Relaxed structures: amorphous Ge22Sb22Ga7Te49

A learned potential made each cell by melting and quenching, and DFT then relaxed it at 0 K.

A cell of the glass, with its volume free (Ga7Ge21Sb21Te47), relaxed in r2SCAN+rVV10:
96
Lattice="14.5006 0 0 0 14.5006 0 0 0 14.5006" pbc="T T T"
Ge 6.26 7.712 0.482
Sb 11.077 11.295 0.489
Ga 2.888 10.142 0.601
Sb 13.957 12.039 0.889
Ga 9.842 7.484 1.166
Te 7.075 12.739 1.335
Te 2.698 12.648 1.405
Te 5.133 3.995 1.497
Ga 7.788 4.073 1.539
Sb 5.741 0.976 1.683
Te 1.452 4.72 2.003
Te 3.357 8.082 2.32
Sb 14.237 0.986 2.407
Sb 11.253 1.427 2.401
Sb 0.382 7.577 2.465
Te 11.779 8.651 2.523
Ge 6.077 10.451 2.475
Te 7.907 6.502 2.599
Te 11.633 4.534 2.702
Te 11.21 12.842 2.837
Te 8.104 1.874 2.977
Ge 14.006 3.544 3.354
Te 0.269 10.273 3.847
Te 8.286 10.13 3.937
Ge 8.719 12.78 4.064
Te 3.107 1.986 4.165
Te 4.427 11.677 4.339
Ge 2.808 4.735 4.38
Te 14.313 13.771 4.656
Sb 2.806 9.445 4.828
Ge 12.087 7.5 4.966
Ge 0.133 7.331 5.166
Sb 10.347 5.494 5.359
Te 6.368 14.495 5.421
Te 10.942 1.748 5.631
Te 0.32 4.617 5.658
Te 7.233 3.929 5.813
Ga 1.745 0.516 5.874
Ge 5.119 2.251 6.228
Te 6.518 8.296 6.444
Te 11.13 9.594 6.453
Te 9.803 12.713 6.713
Ge 11.985 3.858 6.892
Ge 5.597 12.43 7
Ge 12.295 14.344 7.06
Te 3.717 5.397 7.37
Sb 8.672 0.688 7.526
Sb 1.806 10.947 7.518
Te 3.157 13.595 7.638
Te 0.219 1.771 7.681
Ga 8.754 8.831 7.713
Ge 7.491 5.111 8.15
Te 0.468 8.123 8.157
Te 9.785 6.459 8.308
Ge 5.702 6.785 8.471
Ga 12.823 9.646 8.541
Te 13.961 12.069 8.607
Sb 5.55 2.039 8.948
Te 4.032 10.123 9.228
Sb 14.461 4.488 9.259
Te 6.639 13.974 9.402
Te 10.908 0.634 9.523
Sb 10.955 3.461 9.585
Ge 2.602 4.726 9.634
Te 7.943 10.281 9.817
Sb 1.179 0.483 10.063
Te 8.075 3.458 10.114
Sb 10.292 11.771 10.332
Sb 3.357 2.392 10.722
Ge 5.203 7.885 10.741
Ge 1.019 8.265 10.773
Ge 2.99 6.757 10.979
Te 11.77 9.435 10.995
Sb 13.737 2.4 11.093
Te 13.588 6.465 11.229
Ge 0.478 10.75 11.62
Ge 3.059 10.995 11.555
Te 3.91 13.472 11.739
Sb 8.947 7.545 11.859
Te 6.567 6.042 12.695
Te 9.819 12.949 12.886
Te 14.11 13.559 12.991
Ge 6.748 12.878 13.095
Ge 4.543 3.47 13.291
Te 4.753 9.876 13.278
Te 6.595 1.222 13.444
Te 2.796 5.946 13.446
Sb 8.856 3.612 13.617
Ga 2.172 13.855 13.64
Te 10.67 5.928 13.657
Sb 14.248 2.773 13.886
Sb 14.434 5.735 13.857
Te 11.048 1.83 14.025
Te 8.496 9.262 14.13
Te 0.442 9.599 14.065
Te 2.519 1.882 14.387

A cell of the glass, with its volume free (Ga7Ge23Sb23Te51), relaxed in r2SCAN+rVV10:
104
Lattice="14.9735 0 0 0 14.9735 0 0 0 14.9735" pbc="T T T"
Sb 0.859 6.101 0.074
Ga 0.454 11.328 0.053
Te 7.04 5.758 0.215
Te 8.548 1.889 0.467
Ge 12.662 8.457 0.597
Sb 4.603 11.453 0.901
Ga 5.374 7.651 1.008
Sb 10.008 8.296 1.093
Te 1.366 9.17 1.275
Sb 6.263 0.386 1.37
Te 12.157 14.854 1.446
Te 0.885 13.523 1.464
Te 2.922 2.417 1.641
Te 13.628 5.224 1.709
Ga 11.681 12.195 1.687
Te 9.132 11.909 2.277
Te 3.583 6.269 2.44
Te 10.339 5.842 2.49
Ge 14.121 8.75 2.621
Ge 4.977 3.925 2.686
Sb 10.021 1.122 2.879
Te 6.364 9.177 2.963
Ge 8.116 14.166 3.308
Sb 2.18 11.922 3.395
Te 0.203 1.759 3.543
Te 13.152 11.062 3.724
Te 4.79 12.929 3.89
Ga 13.86 6.607 3.997
Sb 4.416 0.827 4.422
Sb 10.778 9.59 4.377
Sb 8.305 6.186 4.461
Te 7.985 3.309 4.681
Sb 4.813 7.728 4.886
Te 2.216 8.953 5.042
Ga 1.879 0.473 5.116
Te 11.736 14.387 5.096
Ge 13.37 1.446 5.333
Te 11.829 3.596 5.325
Te 3.93 3.764 5.296
Te 0.585 5.36 5.608
Ge 12.134 7.587 5.559
Te 0.959 13.059 5.72
Sb 7.907 13.473 5.975
Ga 6.173 3.646 6.601
Te 9.834 10.756 6.747
Ge 3.377 11.262 6.728
Ge 5.67 14.916 6.696
Ge 9.885 0.151 6.845
Te 9.944 6.605 6.755
Te 5.894 9.814 6.923
Sb 9.688 2.869 7.2
Ge 1.331 7.578 7.16
Te 13.825 8.827 7.33
Te 1.911 1.77 7.497
Ge 14.255 1.871 7.566
Sb 13.548 4.471 7.644
Te 3.667 6.307 7.944
Sb 12.149 11.911 7.866
Te 6.605 5.68 8.26
Te 6.623 1.769 8.374
Te 4.464 13.356 8.535
Ge 11.013 14.183 8.843
Te 2.168 10.091 8.948
Ge 2.136 14.555 9.015
Sb 4.61 8.697 9.213
Ge 13.019 0.656 9.304
Te 14.915 13.082 9.262
Te 8.069 12.352 9.411
Te 11.475 2.847 9.687
Te 0.722 4.998 9.885
Te 8.343 8.602 9.952
Ga 13.133 8.71 10.033
Te 11.664 6.55 10.115
Ge 5.096 4.142 10.195
Te 11.719 10.863 10.443
Sb 9.069 14.659 10.698
Ge 14.471 1.311 11.202
Sb 8.806 4.797 11.271
Sb 6.814 10.56 11.286
Te 2.145 0.725 11.371
Ge 2.68 3.805 11.408
Ge 14.204 3.769 11.672
Te 0.108 8.677 11.799
Ge 14.163 12.453 11.84
Te 4.211 6.132 12.023
Te 6.766 2.995 12.155
Ge 12.582 5.561 12.332
Sb 7.494 7.138 12.361
Te 5.476 13.581 12.47
Te 1.786 11.869 12.801
Te 10.109 13.448 13.02
Sb 10.057 8.08 13.152
Te 13.999 14.907 13.342
Te 10.498 4.63 13.588
Ge 13.866 7.268 13.642
Te 8.486 10.458 13.601
Te 0.974 3.522 13.688
Sb 11.214 0.906 13.915
Ge 5.104 4.324 13.937
Te 4.378 9.204 14.081
Sb 4.144 1.162 14.344
Ge 3.407 13.424 14.331
Te 12.75 10.968 14.518
Sb 6.915 12.937 14.835

A cell of the glass, with its volume free (Ga7Ge21Sb21Te47), relaxed in r2SCAN+rVV10:
96
Lattice="14.5558 0 0 0 14.5558 0 0 0 14.5558" pbc="T T T"
Sb 1.455 7.95 0.395
Te 0.052 10.412 0.454
Te 4.216 12.711 0.549
Te 8.922 4.016 0.643
Te 7.805 10.189 0.71
Te 12.307 1.695 0.864
Te 10.22 7.506 0.96
Ge 5.384 8.945 1.066
Ge 8.654 13.97 1.075
Ge 3.61 2.47 1.295
Ge 7.641 1.779 1.424
Ge 11.929 5.475 1.38
Ga 0.296 1.286 1.659
Te 4.927 4.825 1.869
Ge 4.768 10.977 2.406
Te 13.955 7.025 2.49
Sb 11.987 9.08 2.558
Te 1.075 3.561 2.661
Te 10.199 12.649 2.966
Te 0.044 13.75 3.169
Sb 10.921 1.604 3.346
Te 4.256 0.677 3.38
Te 6.299 7.958 3.415
Sb 6.512 2.976 3.65
Ge 11.21 4.31 3.568
Te 2.58 10.246 3.554
Sb 8.315 10.238 3.551
Te 8.659 5.104 3.85
Sb 6.396 12.301 4.127
Ge 13.148 0.809 4.597
Te 13.87 10.774 4.916
Ge 14.518 2.876 4.965
Te 10.949 7.991 4.983
Te 1.833 6.322 5.074
Sb 4.133 8.656 5.28
Te 5.293 5.195 5.741
Ga 10.542 12.51 5.698
Te 12.737 4.612 5.77
Ge 3.535 1.036 5.899
Te 7.784 1.207 5.907
Ga 11.55 10.274 6.082
Sb 14.532 8.015 6.433
Te 5.537 10.939 6.405
Ge 1.838 2.738 6.58
Te 2.628 13.241 6.65
Sb 9.215 3.526 6.836
Te 11.984 14.463 6.767
Ge 5.579 1.014 7.397
Sb 2.977 5.07 7.402
Te 8.514 8.191 7.359
Ge 14.524 11.766 7.471
Te 1.896 9.782 7.594
Ge 6.935 4.623 7.676
Te 8.476 12.38 7.716
Te 0.431 1.57 8.487
Sb 10.582 6.134 8.468
Te 12.267 10.239 8.705
Ge 7.113 10.117 8.796
Ga 6.304 13.707 8.93
Te 0.222 6.468 9.026
Ge 7.192 6.648 9.019
Te 5.444 3.041 9.093
Ga 2.139 14.109 9.061
Sb 9.923 2.202 9.309
Te 4.867 7.766 9.354
Ge 12.489 7.692 9.539
Te 12.168 3.923 9.788
Te 4.899 11.947 10.312
Sb 9.936 12.678 10.258
Sb 2.05 3.066 10.491
Te 0.678 12.442 10.492
Sb 1.195 9.617 10.748
Te 3.677 0.693 10.837
Sb 8.921 6.334 11.02
Te 7.836 14.522 11.034
Sb 8.076 3.52 11.142
Te 8.711 10.328 11.285
Te 12.848 0.721 11.566
Ga 4.535 7.295 11.932
Ga 6.864 12.21 12.058
Te 12.228 7.883 12.245
Ge 0.289 2.303 12.411
Ge 11.529 4.799 12.355
Sb 13.48 10.543 12.458
Sb 0.45 6.564 12.554
Te 3.327 5.017 12.704
Te 3.215 9.458 12.8
Te 10.041 2.597 13.023
Te 6.793 7.21 13.211
Te 10.23 12.926 13.721
Sb 13.763 4.319 13.855
Ge 5.976 4.521 13.898
Te 1.513 0.576 14.008
Sb 12.956 13.773 13.978
Te 5.823 1.505 14.132
Ge 6.764 12.575 14.538

A cell of the glass, with its volume free (Ga7Ge23Sb23Te51), relaxed in r2SCAN+rVV10:
104
Lattice="15.043 0 0 0 15.043 0 0 0 15.043" pbc="T T T"
Te 14.776 5.701 0.039
Sb 5.463 13.926 0.067
Sb 3.986 6.874 0.175
Te 12.441 2.58 0.305
Sb 1.697 3.582 0.372
Ga 14.022 12.277 0.545
Sb 7.577 4.817 0.659
Ga 9.574 11.859 0.783
Ge 1.549 8.073 0.918
Te 7.018 11.078 1.084
Sb 9.992 1.073 1.311
Ge 8.332 8.644 1.301
Ge 5.503 3.144 1.438
Te 3.516 10.243 1.415
Te 2.098 14.174 1.629
Sb 12.541 5.22 1.829
Te 12.889 14.198 2.03
Te 7.435 14.666 2.191
Te 3.445 4.493 2.463
Te 6.398 7.18 2.584
Te 14.55 10.613 2.557
Te 9.239 4.056 2.832
Ga 1.867 11.746 2.793
Te 0.116 2.659 2.993
Te 11.804 8.035 2.992
Ga 0.065 0.05 3.105
Ge 6.201 1.622 3.284
Te 10.336 11.944 3.354
Sb 9.279 9.343 3.825
Sb 4.314 9.147 4.025
Te 4.042 0.381 4.127
Te 0.105 6.608 4.118
Sb 6.62 10.879 4.059
Ge 13.098 12.324 4.302
Te 11.672 1.673 4.833
Ge 7.837 2.818 4.788
Sb 7.802 6.734 5.124
Ge 13.087 7.713 5.236
Te 5.944 4.593 5.424
Te 2.392 11.091 5.367
Ge 6.25 13.32 5.361
Ge 0.969 2.785 5.479
Te 0.152 14.212 5.595
Ga 13.981 1.506 6.137
Ge 0.916 5.16 6.1
Sb 9.632 14.269 6.218
Sb 3.429 2.041 6.381
Ge 9.98 3.093 6.443
Te 13.466 10.045 6.368
Te 6.282 8.587 6.597
Ge 4.182 12.569 6.641
Ge 10.643 10.681 6.711
Te 3.055 6.524 6.803
Te 12.059 6.148 7.117
Te 7.954 12.243 7.274
Sb 6.715 1.621 7.399
Te 11.819 13.027 7.488
Ge 3.264 14.688 7.688
Ge 14.295 5.055 8.005
Sb 1.101 7.998 8.183
Te 8.545 5.532 8.334
Te 9.35 1.124 8.351
Te 13.41 2.529 8.548
Ge 6.164 4.085 8.591
Te 4.825 10.993 8.684
Te 2.438 3.635 9.094
Ge 12.931 8.761 9.144
Te 10.284 9.602 9.291
Te 5.432 14.933 9.293
Sb 7.268 7.903 9.554
Te 1.463 14.484 9.644
Sb 2.342 10.209 9.675
Ga 0.636 1.948 9.869
Te 4.886 6.495 9.999
Sb 0.556 5.824 10.266
Te 13.988 11.067 10.341
Sb 9.77 12.219 10.295
Ga 9.016 4.762 10.884
Ge 3.498 0.709 11.218
Te 6.878 3.26 11.227
Te 12.816 14.71 11.195
Te 11.32 3.657 11.34
Te 13.097 7.232 11.595
Sb 2.927 8.109 11.608
Ge 12.053 12.283 11.761
Te 8.604 7.051 12.123
Te 7.776 11.345 12.165
Te 4.19 13.328 12.269
Te 0.337 2.442 12.411
Ge 6.042 5.761 12.424
Ge 13.966 9.495 12.546
Sb 6.979 14.016 12.631
Te 3.141 4.968 13.279
Te 5.088 8.769 13.263
Sb 14.027 0.281 13.643
Te 1.314 9.611 13.64
Ge 10.737 3.885 13.844
Ge 12.626 11.126 13.9
Sb 1.029 13.213 14.204
Te 8.468 2.386 14.264
Te 10.081 13.98 14.345
Te 4.497 1.569 14.595
Te 10.596 9.741 14.6
Sb 10.529 6.249 15.03

A cell of the glass, with its volume free (Ga7Ge21Sb21Te47), relaxed in r2SCAN+rVV10:
96
Lattice="14.5136 0 0 0 14.5136 0 0 0 14.5136" pbc="T T T"
Te 0.929 3.998 0.11
Sb 12.337 5.998 0.33
Te 7.563 5.872 0.472
Te 3.477 6.905 0.457
Sb 6.317 2.901 0.776
Te 10.447 3.921 0.844
Ge 3.561 4.144 0.937
Te 3.085 11.313 0.852
Te 8.549 0.871 1.013
Ge 0.872 12.725 0.971
Sb 6.741 13.209 1.008
Te 12.613 0.457 1.11
Te 9.106 11.332 1.333
Te 4.363 0.709 1.392
Te 10.822 8.141 1.51
Ga 12.921 9.779 1.989
Te 0.376 8.062 2.652
Ge 11.472 2.335 2.768
Ge 13.017 6.134 3.108
Ge 14.348 13.75 3.093
Te 6.303 8.781 3.155
Ge 10.451 13.472 3.392
Te 13.842 3.572 3.467
Te 2.774 4.324 3.504
Sb 4.068 11.285 3.64
Ge 6.067 13.263 3.601
Sb 6.926 2.749 3.68
Ga 8.347 10.316 3.668
Sb 2.409 1.241 3.862
Te 12.652 11.647 3.88
Ge 8.578 6.837 4.376
Sb 5.317 4.974 4.607
Ge 1.696 9.731 4.608
Te 2.143 12.984 4.828
Sb 5.12 0.896 5.026
Te 8.307 12.579 4.992
Te 10.122 9.011 5.165
Te 10.986 0.738 5.507
Te 10.509 4.949 5.523
Te 3.02 7.601 5.561
Ga 5.375 8.716 5.647
Sb 12.553 6.854 5.705
Ge 13.147 3.055 6.057
Te 0.695 1.36 6.197
Te 7.065 6.931 6.721
Te 5.477 11.145 6.658
Te 7.995 2.547 7.025
Te 4.085 3.865 6.954
Te 0.087 5.252 7.143
Ge 1.373 10.445 7.158
Ge 8.464 9.28 7.368
Te 13.833 12.056 7.629
Ga 3.284 11.79 7.971
Te 3.292 0.053 8.127
Sb 11.252 0.025 8.249
Ge 9.335 5.345 8.16
Ge 3.113 7.016 8.374
Te 7.128 13.573 8.447
Te 10.44 11.724 8.521
Ge 5.971 3.084 8.59
Te 12.342 8.314 8.939
Ge 8.803 0.981 9.018
Te 11.313 3.447 9.104
Sb 0.525 0.017 9.161
Te 1.29 8.8 9.232
Sb 9.603 7.885 9.441
Ge 13.652 4.578 9.558
Te 5.382 8.387 9.555
Ge 12.722 10.968 9.961
Sb 5.292 0.92 10.184
Te 7.263 4.774 10.264
Sb 8.265 11.652 10.422
Te 0.789 2.716 10.528
Te 3.748 11.956 10.659
Te 2.937 5.397 10.853
Ga 12.992 6.594 10.905
Ga 5.34 6.313 11.273
Sb 0.819 12.574 11.325
Sb 8.136 2.043 11.531
Te 12.51 13.995 11.489
Sb 3.631 9.314 11.594
Sb 10.94 3.136 12.106
Te 10.667 5.959 12.143
Te 3.89 2.458 12.244
Te 10.51 10.167 12.25
Te 8.581 13.695 12.35
Te 14.422 7.8 12.722
Ga 1.753 6.027 13.111
Sb 14.021 1.648 13.206
Te 6.01 9.658 13.348
Sb 3.976 14.323 13.285
Ge 1.326 14.139 13.446
Ge 5.752 7.043 13.59
Sb 11.252 12.624 13.668
Ge 8.861 9.11 14.183
Te 13.719 11.017 14.28

A cell of the glass, with its volume free (Ga7Ge23Sb23Te51), relaxed in r2SCAN+rVV10:
104
Lattice="15.0613 0 0 0 15.0613 0 0 0 15.0613" pbc="T T T"
Te 11.9 7.78 0.103
Te 8.272 12.853 0.134
Ge 12.481 5.053 0.546
Te 0.818 8.404 0.616
Te 8.51 2.278 0.735
Ge 1.229 5.402 0.821
Sb 5.224 9.639 0.799
Te 1.869 2.459 1.137
Sb 4.669 3.106 1.051
Sb 11.422 14.986 1.061
Te 4.822 13.828 1.848
Te 12.11 11.26 1.915
Ge 13.555 13.481 1.95
Te 12.391 2.296 2.073
Sb 1.26 11.776 2.249
Ge 3.934 11.417 2.351
Te 4.508 7.426 2.516
Te 14.269 5.54 2.737
Ge 13.504 8.995 2.678
Te 9.127 6.683 2.995
Sb 7.442 1.455 3.212
Ge 0.351 3.112 3.328
Te 9.803 14.395 3.441
Te 8.122 10.343 3.481
Te 5.543 3.828 3.661
Ga 6.644 6.381 3.728
Te 1.715 13.931 4.174
Te 0.531 9.988 4.281
Ge 14.089 14.167 4.331
Sb 6.976 12.756 4.403
Ge 13.452 1.587 4.465
Sb 9.424 3.145 4.571
Sb 10.615 11.277 4.625
Ge 1.892 6.822 4.919
Te 4.688 11.007 4.872
Te 11.936 8.76 5.023
Te 1.955 4.068 5.223
Sb 10.903 0.875 5.598
Ge 9.732 7.182 5.586
Ge 2.414 12.017 6.086
Te 11.565 5.172 6.213
Te 6.514 7.164 6.216
Te 4.878 0.662 6.371
Te 12.967 12.912 6.382
Ge 3.916 6.901 6.573
Sb 14.385 3.33 6.834
Te 7.735 3.618 6.798
Ge 13.887 10.302 6.83
Ga 7.813 12.702 6.946
Te 1.101 1.074 7.041
Te 0.126 7.237 7.033
Te 9.165 10.466 7.232
Ge 3.899 13.523 7.587
Ge 7.148 1.251 7.702
Sb 9.237 14.702 8.001
Te 3.92 8.993 8.144
Te 3.493 4.837 8.302
Ge 3.496 1.785 8.724
Te 12.55 1.877 8.737
Te 5.875 12.207 8.696
Sb 10.699 4.572 8.84
Ge 0.45 5.014 8.846
Ga 1.437 8.737 8.798
Te 0.712 11.29 8.837
Te 12.363 9.188 9.223
Ga 10.555 11.066 9.339
Sb 15.051 0.251 9.507
Te 9.333 7.075 9.502
Te 12.116 13.175 9.941
Te 2.864 14.346 9.913
Te 6.157 1.871 10.011
Te 13.067 5.534 10.189
Sb 6.979 5.855 10.423
Ga 13.738 11.057 10.466
Ge 8.108 13.98 10.463
Sb 3.789 6.517 10.6
Te 0.935 2.536 10.863
Ge 5.646 14.286 11.032
Te 1.136 7.472 11.101
Ge 13.275 3.008 11.215
Te 8.696 11.384 11.24
Te 6.395 8.264 11.756
Te 9.552 0.602 12.094
Te 4.084 4.269 12.313
Sb 2.425 11.138 12.366
Ge 11.359 13.76 12.433
Sb 10.577 7.397 12.457
Sb 7.598 4.125 12.669
Te 10.41 4.581 12.698
Te 5.26 11.691 12.939
Te 14.087 10.725 13.008
Te 13.431 0.007 13.296
Te 5.448 0.756 13.4
Te 1.894 13.772 13.448
Ge 14.156 7.661 13.588
Sb 10.262 11.588 13.637
Te 14.596 4.826 13.832
Sb 8.193 8.262 13.926
Sb 3.075 8.839 14.03
Ga 7.93 0.222 14.236
Ga 4.377 13.647 14.409
Ge 14.586 12.963 14.595
Sb 4.436 5.77 14.876
Sb 7.385 5.716 15.025
